Relaxed surfaces of Zn4Si3Li6O13 (P63)

Miller indices refer to the conventional cell with roughly a = 11.2 Å, c = 5.0 Å. A slab's termination, or an adsorbate's site, needn't be the most stable one. Unless it was free, the lattice is the bulk crystal's, which may come from another functional.

A (11-20) slab (24 Li, 52 O, 12 Si and 16 Zn atoms), relaxed in r2SCAN:
104
Lattice="4.9764 0 0 0 19.3258 0 0 0 26.1668" pbc="T T F"
O 2.048 14.773 7.227
Zn 0.157 14.613 7.317
O 4.557 12.842 7.392
Zn 2.72 13.019 7.668
O 1.935 17.384 7.998
Li 0.11 17.647 8.147
O 4.195 15.926 8.268
Si 2.545 15.967 8.323
Li 0.089 9.297 8.514
O 1.95 9.548 8.51
Li 0.022 1.232 8.982
O 1.865 1.408 9.057
O 4.466 7.59 9.051
Zn 2.613 7.868 9.114
O 2.004 12.126 9.192
Zn 0.028 12.297 9.242
Li 2.468 18.937 9.166
O 4.157 10.603 9.543
O 4.441 18.777 9.472
Si 2.524 10.584 9.645
Li 0.032 4.209 9.773
O 2.057 15.37 9.788
O 1.86 4.008 9.897
Si 2.438 2.521 10.051
O 4.097 2.542 10.074
Li 0.041 15.39 10.08
O 1.645 7.117 10.53
Li 2.535 13.622 10.536
Si 0.002 7.188 10.569
O 4.504 13.576 10.639
Li 2.479 5.426 10.898
O 4.428 5.675 10.898
Si 0.031 18.377 10.923
O 1.662 18.328 10.973
O 1.983 10.22 11.108
Zn 2.501 16.623 11.253
O 4.485 16.824 11.31
Li 4.973 10.108 11.367
O 1.991 2.031 11.641
Zn 4.975 1.927 11.704
O 4.462 8.252 11.669
Li 2.48 8.407 11.905
O 4.468 0.067 12.092
Si 0.043 13.076 12.141
O 1.676 13.161 12.137
Li 2.497 0.229 12.199
O 4.462 11.621 12.515
Zn 0.009 5.067 12.639
Li 2.488 11.383 12.606
O 1.978 5.109 12.94
Zn 2.532 3.221 13.067
O 4.502 3.232 13.104
Zn 0.044 16.105 13.1
O 2.014 16.094 13.063
O 4.466 14.217 13.226
Zn 2.497 14.258 13.528
Li 0 7.943 13.561
O 1.974 7.705 13.652
Si 2.532 6.25 14.026
O 4.165 6.165 14.03
Li 0.009 19.097 13.968
O 1.98 19.259 14.075
Li 4.968 10.919 14.262
O 1.974 11.073 14.498
O 4.479 17.295 14.526
Zn 2.486 17.399 14.462
Li 2.485 9.218 14.8
O 1.996 2.501 14.857
Zn 0.013 2.703 14.914
O 4.471 9.106 15.059
Si 2.519 0.948 15.244
O 4.15 0.998 15.194
O 1.94 13.651 15.268
Li 4.968 13.9 15.269
O 2.016 5.749 15.528
Li 0.047 5.704 15.631
Si 2.491 12.138 15.597
O 4.134 12.209 15.637
Li 2.529 3.936 16.087
O 1.609 16.784 16.093
Si 4.926 16.805 16.116
O 4.349 15.318 16.27
O 4.545 3.956 16.379
Li 2.52 15.117 16.393
Si 0.036 8.742 16.521
O 1.669 8.723 16.624
O 1.953 0.548 16.695
Zn 2.516 7.028 16.925
Li 4.956 0.389 17.001
O 4.492 7.199 16.974
Zn 0.124 11.458 17.053
O 1.978 11.736 17.116
O 4.353 17.918 17.109
Li 2.51 18.094 17.185
O 4.438 9.778 17.657
Li 2.578 10.029 17.652
Si 0.057 3.359 17.844
O 1.707 3.4 17.899
Li 2.598 1.678 18.02
O 4.424 1.942 18.169
Zn 0.232 6.307 18.499
Zn 2.645 4.713 18.85
O 2.069 6.483 18.775
O 4.536 4.553 18.94

A (10-10) slab (24 Li, 52 O, 12 Si and 16 Zn atoms), relaxed in r2SCAN:
104
Lattice="4.9764 0 0 0 11.1578 0 0 0 32.9248" pbc="T T F"
O 1.979 5.874 7.093
Zn 0.135 6.103 7.306
Li 2.567 7.619 7.562
O 1.93 3.262 7.72
O 4.428 7.825 7.689
Li 0.086 3.107 7.818
O 4.138 4.684 8.068
Si 2.489 4.731 8.171
O 2.042 0.011 8.361
Zn 0.214 0.014 8.693
Zn 2.49 1.82 8.836
O 4.483 1.764 9.126
O 1.661 8.184 9.128
Si 0.03 8.117 9.199
O 4.472 9.658 9.61
O 1.992 5.101 9.668
Zn 2.494 9.845 9.69
Li 0.008 5.14 9.978
O 4.47 7.036 10.255
Li 2.484 6.834 10.405
O 1.674 2.1 10.626
Si 0.048 2.197 10.677
O 4.464 3.639 11.076
Li 2.485 3.874 11.138
Li 0.023 10.269 11.461
O 1.986 10.16 11.568
O 4.476 0.995 11.668
Li 2.508 0.878 11.831
Li 4.976 7.286 12.121
O 1.967 7.526 12.198
Si 2.522 8.976 12.585
O 4.156 9.053 12.632
Li 4.975 4.326 12.884
O 1.971 4.124 13.034
Li 2.485 6.027 13.343
Zn 0.015 1.358 13.514
O 4.457 6.068 13.606
O 1.998 1.504 13.69
O 4.16 2.986 14.146
Si 2.525 3.052 14.085
O 1.991 9.415 14.122
Zn 0.011 9.326 14.358
Zn 2.551 0.003 14.844
O 4.518 0.005 14.849
Si 0.036 6.445 15.059
O 1.67 6.463 15.142
O 1.982 3.327 15.621
O 4.468 7.912 15.586
Li 2.506 8.125 15.584
Li 0.019 3.421 15.815
Zn 2.501 5.099 16.234
O 4.485 5.329 16.203
O 1.997 0.25 16.722
Zn 0.013 0.48 16.69
Li 2.507 2.158 17.11
O 4.47 2.252 17.303
Li 0.018 8.612 17.34
O 1.98 8.825 17.339
O 4.158 10.273 17.783
Si 2.524 10.292 17.866
Zn 0.063 5.576 18.081
O 2.029 5.573 18.076
Zn 2.499 7.411 18.567
Si 0.037 2.527 18.839
O 1.672 2.593 18.779
O 4.479 7.322 18.802
O 4.486 4.075 19.235
O 1.969 10.669 19.319
Zn 2.503 4.221 19.41
Li 4.973 10.71 19.582
O 4.459 1.455 19.891
Li 2.487 1.253 20.041
O 1.668 7.684 20.293
Si 0.034 7.761 20.34
O 4.456 9.211 20.727
Li 2.488 9.451 20.804
Li 0.02 4.701 21.094
O 1.988 4.584 21.256
O 4.474 6.577 21.356
Li 2.511 6.468 21.464
Li 4.973 1.705 21.786
O 1.976 1.94 21.849
Si 2.536 3.382 22.248
O 4.162 3.479 22.298
Li 4.972 9.902 22.52
O 1.982 9.701 22.67
Li 2.496 0.439 22.946
Zn 0.006 6.891 23.235
O 4.48 0.478 23.257
O 1.984 7.079 23.315
Si 2.518 8.62 23.726
O 1.995 3.815 23.799
O 4.149 8.553 23.797
Zn 0.002 3.759 24.089
Zn 2.702 5.565 24.232
O 4.53 5.568 24.564
Si 0.001 0.848 24.753
O 1.65 0.895 24.857
Li 2.574 2.472 25.107
O 4.418 2.317 25.204
O 1.94 8.912 25.236
Li 0.078 9.117 25.362
Zn 2.623 10.633 25.619
O 4.468 10.863 25.831

A (21-30) slab (36 Li, 78 O, 18 Si and 24 Zn atoms), relaxed in r2SCAN:
156
Lattice="4.9764 0 0 0 29.5206 0 0 0 27.6877" pbc="T T F"
O 4.555 23.239 6.959
Zn 0.154 24.988 7.25
O 2.045 25.162 7.194
Zn 2.718 23.357 7.265
Li 0.093 19.484 7.365
O 1.951 19.749 7.399
O 4.468 17.695 7.54
Zn 2.623 17.994 7.664
O 4.194 26.089 8.44
Si 2.544 26.117 8.504
O 1.934 27.57 8.472
O 4.161 20.595 8.604
O 2.004 22.156 8.565
Si 2.529 20.557 8.707
Zn 0.027 22.32 8.653
Li 0.109 27.803 8.67
O 1.653 16.919 8.863
Si 0.003 16.993 8.947
O 4.422 15.46 9.04
Li 2.574 15.348 9.196
O 2.059 25.239 9.821
Li 2.467 28.869 9.931
Li 0.021 0.976 10.081
O 1.993 19.908 10.07
Li 0.04 25.202 10.107
O 1.864 1.132 10.195
O 4.483 17.87 10.215
Li 2.538 23.375 10.19
O 4.442 28.651 10.194
Li 0.004 19.751 10.302
O 4.508 23.306 10.272
Li 2.498 18.007 10.502
Zn 4.972 14.457 10.569
O 4.522 12.601 10.798
O 1.988 14.504 10.869
Zn 2.69 12.715 11.109
Li 0.076 8.996 11.263
O 1.94 9.222 11.319
Si 2.438 2.024 11.391
O 4.096 2.041 11.415
O 4.464 7.203 11.437
O 1.859 3.511 11.544
Li 0.03 3.737 11.462
Zn 2.5 26.181 11.504
Si 0.031 27.968 11.535
Zn 2.61 7.462 11.556
Si 0.045 22.52 11.647
O 4.485 26.368 11.6
O 1.662 27.908 11.576
O 4.464 21.019 11.717
O 1.678 22.604 11.663
Li 2.491 20.77 11.771
O 1.97 16.942 12.028
Li 4.972 17.185 12.009
O 4.155 15.347 12.146
Si 2.529 15.453 12.177
O 1.981 11.604 12.493
Zn 0.003 11.805 12.494
Si 2.513 10.012 12.64
O 4.146 10.055 12.553
Li 2.478 4.709 12.802
O 1.644 6.436 12.791
Si 0.001 6.501 12.841
Zn 4.975 1.111 12.889
O 1.991 1.225 12.85
O 4.426 4.952 12.857
O 4.465 23.423 12.935
O 4.468 28.73 12.884
Li 2.497 28.868 13.025
Zn 2.496 23.403 13.248
Zn 0.043 25.298 13.206
O 2.014 25.296 13.169
Li 4.965 19.982 13.293
O 1.988 14.666 13.524
Li 2.477 18.205 13.486
O 1.973 20.091 13.552
Li 0.016 14.592 13.661
O 4.463 18.054 13.686
O 1.975 9.358 14.002
Li 2.504 12.82 14.026
O 4.462 7.321 14.136
Li 4.965 9.207 14.201
O 4.476 12.746 14.164
Zn 0.008 4.009 14.44
Li 2.477 7.43 14.394
Zn 2.532 2.114 14.482
O 4.502 2.116 14.519
Li 0.009 28.065 14.663
O 1.977 3.989 14.753
Si 2.489 20.911 14.846
O 1.938 22.46 14.83
O 4.48 26.187 14.837
Zn 2.486 26.301 14.799
O 1.98 28.203 14.804
O 4.132 20.976 14.896
Li 4.967 22.703 14.885
Si 0.024 17.4 15.048
O 1.658 17.357 15.134
Zn 2.491 15.607 15.194
O 4.469 15.808 15.195
Si 0.04 11.959 15.511
O 1.667 12.065 15.542
Li 2.484 10.227 15.678
O 4.458 10.47 15.659
Li 0.003 6.642 15.916
O 4.166 4.808 16.024
Si 2.533 4.892 16.041
O 1.976 6.393 15.971
O 1.996 1.044 16.088
Zn 0.122 19.95 16.132
O 4.347 23.901 16.144
O 4.15 29.025 16.112
Zn 0.012 1.231 16.184
Li 2.518 23.675 16.225
Si 2.519 28.964 16.152
O 1.976 20.209 16.25
O 1.608 25.371 16.273
Si 4.926 25.388 16.297
O 4.428 18.19 16.369
Li 2.564 18.416 16.425
Zn 0.202 14.697 16.578
O 4.476 12.908 16.818
O 2.033 14.811 16.89
Zn 2.484 12.955 17.119
Li 0.01 9.405 17.186
O 2.02 4.106 17.416
Li 2.493 7.661 17.385
Li 0.05 4.037 17.497
O 1.994 9.542 17.473
O 4.352 26.28 17.492
O 1.954 28.281 17.494
Li 2.529 2.21 17.581
O 4.481 7.504 17.617
Li 2.509 26.436 17.607
Li 4.955 28.063 17.757
O 4.547 2.174 17.867
Li 0.086 12.064 18.492
O 1.934 11.952 18.648
Si 2.491 10.419 18.74
O 4.141 10.493 18.825
Zn 2.516 5.092 19.034
Si 0.041 6.855 18.981
Li 2.597 29.13 19.017
O 4.493 5.256 19.123
O 1.673 6.817 19.084
Si 0.056 1.295 19.183
O 1.706 1.323 19.248
O 4.422 29.362 19.216
Zn 0.135 9.418 20.023
O 1.979 9.717 20.147
O 4.439 7.663 20.288
Li 2.581 7.928 20.322
Zn 2.642 2.424 20.438
Zn 0.23 4.055 20.423
O 4.533 2.25 20.494
O 2.067 4.173 20.729

A (12-30) slab (36 Li, 78 O, 18 Si and 24 Zn atoms), relaxed in r2SCAN:
156
Lattice="4.9764 0 0 0 29.5206 0 0 0 26.8603" pbc="T T F"
Li 0.066 0.925 7.134
O 1.914 1.19 7.099
O 1.965 3.882 7.374
Zn 0.117 4.007 7.653
O 4.126 2.417 7.867
Si 2.479 2.446 7.997
O 4.444 28.868 7.992
Zn 2.593 29.192 8.001
Li 2.562 5.358 8.411
O 4.426 5.505 8.606
O 2.051 16.546 8.569
Zn 0.161 16.408 8.689
O 1.935 19.254 8.819
Li 0.111 19.542 8.914
O 4.563 14.686 9.121
Li 0.018 22.548 9.164
O 1.861 22.733 9.204
Li 0.025 25.624 9.344
Zn 2.725 14.92 9.355
Si 2.546 17.929 9.416
O 4.196 17.876 9.371
O 2 2.276 9.538
O 1.852 25.446 9.517
O 1.636 28.641 9.518
Si 4.97 28.721 9.549
Li 2.467 20.998 9.669
Li 4.974 2.188 9.862
O 4.439 20.9 10
Si 2.433 24.02 9.959
O 4.092 24.048 9.975
Si 0.03 5.279 10.125
O 1.662 5.368 10.082
O 4.423 27.29 10.149
Li 2.473 27.045 10.186
O 2.04 8.436 10.351
O 4.461 0.441 10.453
Li 2.476 0.634 10.631
Zn 0.212 8.332 10.675
Li 2.487 3.663 10.824
O 4.471 3.91 10.764
O 1.957 11.728 10.809
Li 0.102 11.549 10.87
O 4.476 6.598 11.03
O 2.013 14.363 11.032
Zn 0.038 14.546 11.043
O 2.056 17.629 10.968
Zn 2.498 6.744 11.157
Li 0.042 17.711 11.252
Zn 2.499 9.983 11.386
Si 0.029 20.791 11.5
O 4.487 9.851 11.648
O 1.66 20.75 11.558
O 1.988 23.848 11.614
O 4.163 12.937 11.668
Zn 4.972 23.762 11.693
Si 2.529 12.924 11.759
Zn 0.004 27.017 11.972
Li 2.535 16.074 12.057
O 4.503 16.055 12.17
Zn 2.499 19.135 12.174
O 4.482 19.346 12.188
O 1.973 27.117 12.269
Li 4.974 0.483 12.355
O 4.466 22.017 12.446
O 1.972 0.277 12.485
Li 2.496 22.194 12.518
Li 0.001 3.543 12.615
O 1.974 3.751 12.763
Zn 2.53 25.296 12.776
O 4.5 25.316 12.809
Li 0.027 6.585 12.997
O 1.998 6.451 13.051
Si 2.53 28.436 13.121
O 4.162 28.353 13.142
O 1.676 9.712 13.167
Li 2.496 1.949 13.335
Si 0.048 9.77 13.263
O 1.975 12.852 13.257
Li 0.008 12.811 13.525
O 4.463 1.908 13.603
Si 2.537 4.99 13.597
O 4.164 5.048 13.693
Si 0.042 15.845 13.739
O 1.674 15.928 13.718
O 4.487 8.309 13.81
Li 2.516 8.175 13.864
O 4.462 11.009 14.097
Zn 0.042 18.985 14.084
O 2.012 18.965 14.051
Li 2.489 11.218 14.246
Li 0.008 22.087 14.342
O 4.46 14.483 14.376
O 1.978 22.264 14.414
Li 2.486 14.278 14.505
O 4.462 17.164 14.592
O 1.994 24.935 14.673
Zn 0.011 25.146 14.687
O 2.015 28.226 14.69
Li 0.047 28.207 14.803
Zn 2.493 17.264 14.888
Si 0.041 1.837 15.101
O 1.675 1.823 15.192
O 1.999 4.909 15.213
O 4.476 20.433 15.247
Zn 2.484 20.519 15.167
O 4.148 23.531 15.302
Si 2.517 23.49 15.36
Zn 0.011 4.777 15.474
Li 2.53 26.57 15.608
Zn 0.01 8.016 15.703
Zn 2.527 0.214 15.818
O 4.502 0.397 15.829
O 1.987 8.163 15.83
O 4.544 26.652 15.893
Li 2.59 3.212 15.991
Li 4.975 11.097 16.037
O 4.445 3.032 16.052
O 1.982 10.85 16.096
Zn 2.7 6.429 16.185
Li 4.965 14.127 16.229
O 1.972 14.32 16.408
O 4.528 6.324 16.51
Si 2.518 9.481 16.735
O 1.934 16.991 16.712
Li 4.962 17.236 16.675
O 4.15 9.393 16.779
O 1.604 20.233 16.885
Si 4.921 20.261 16.901
O 1.951 23.381 16.861
Li 2.485 12.572 16.999
Li 4.955 23.283 17.191
O 4.488 12.484 17.322
Si 2.482 15.56 17.312
O 4.125 15.64 17.342
O 4.34 18.835 17.343
Si 0.058 26.352 17.445
Li 2.514 18.657 17.516
O 1.708 26.405 17.489
Zn 0.237 29.361 17.505
O 2.075 0.074 17.74
O 4.349 21.548 17.656
Li 2.506 21.733 17.696
Li 2.599 24.739 17.947
O 4.423 25.027 18.042
Zn 2.649 27.873 18.172
O 1.938 9.255 18.254
O 4.539 27.735 18.291
Li 0.073 9.402 18.449
Si 4.968 12.315 18.863
Zn 0.105 15.089 18.86
O 1.956 15.413 18.868
O 1.638 12.343 18.993
Zn 2.605 10.753 19.207
O 4.453 10.879 19.487
Li 2.554 13.835 19.726
O 4.402 13.57 19.761
